Relaxed structures: Pd3Ge

One point defect at a time was put into Pd3Ge: Ge vacancy; Pd vacancy (12-fold site). The perfect cell has 32 atoms. Its lattice was held, and the atoms relaxed.

A neutral Ge vacancy in Pd3Ge (I4/mcm), 32-atom cell, relaxed in r2SCAN:
{"group": "I-4m2", "cell": {"a": 7.7, "c": 16.064}, "sites": [["Ge", "2a", 0, 0, 0], ["Ge", "2b", 0, 0, 0.5], ["Ge", "2d", 0, 0.5, 0.75], ["Ge", "4e", 0, 0, 0.2503], ["Ge", "4f", 0, 0.5, 0.0069], ["Pd", "8g", 0.2489, 0.2489, 0.5], ["Pd", "8h", 0.2423, 0.2577, 0.75], ["Pd", "8i", 0, 0.1878, 0.6245], ["Pd", "8i", 0, 0.1904, 0.1265], ["Pd", "8i", 0, 0.3129, 0.37], ["Pd", "8i", 0, 0.3137, 0.879]]}

A neutral Ge vacancy in Pd3Ge (I4/mcm), 32-atom cell, relaxed in PBEsol:
{"group": "I-4m2", "cell": {"a": 7.632, "c": 15.984}, "sites": [["Ge", "2a", 0, 0, 0], ["Ge", "2b", 0, 0, 0.5], ["Ge", "2d", 0, 0.5, 0.75], ["Ge", "4e", 0, 0, 0.2501], ["Ge", "4f", 0, 0.5, 0.0061], ["Pd", "8g", 0.2487, 0.2487, 0.5], ["Pd", "8h", 0.2443, 0.2557, 0.75], ["Pd", "8i", 0, 0.1903, 0.6248], ["Pd", "8i", 0, 0.1929, 0.1263], ["Pd", "8i", 0, 0.3107, 0.3703], ["Pd", "8i", 0, 0.3108, 0.8783]]}

A neutral Pd vacancy (12-fold site) in Pd3Ge (I4/mcm), 32-atom cell, relaxed in r2SCAN:
{"group": "I422", "cell": {"a": 7.7, "c": 16.064}, "sites": [["Ge", "8g", 0.2477, 0.2477, 0], ["Ge", "8j", 0.2463, 0.2537, 0.25], ["Pd", "2a", 0, 0, 0], ["Pd", "4c", 0, 0.5, 0], ["Pd", "4d", 0, 0.5, 0.25], ["Pd", "4e", 0, 0, 0.2522], ["Pd", "16k", 0.0598, 0.2476, 0.3783], ["Pd", "16k", 0.0599, 0.2502, 0.874]]}

A neutral Pd vacancy (12-fold site) in Pd3Ge (I4/mcm), 32-atom cell, relaxed in PBEsol:
{"group": "I422", "cell": {"a": 7.632, "c": 15.984}, "sites": [["Ge", "8g", 0.2494, 0.2494, 0], ["Ge", "8j", 0.2473, 0.2527, 0.25], ["Pd", "2a", 0, 0, 0], ["Pd", "4c", 0, 0.5, 0], ["Pd", "4d", 0, 0.5, 0.25], ["Pd", "4e", 0, 0, 0.2518], ["Pd", "16k", 0.0566, 0.2478, 0.3778], ["Pd", "16k", 0.0568, 0.2502, 0.8744]]}
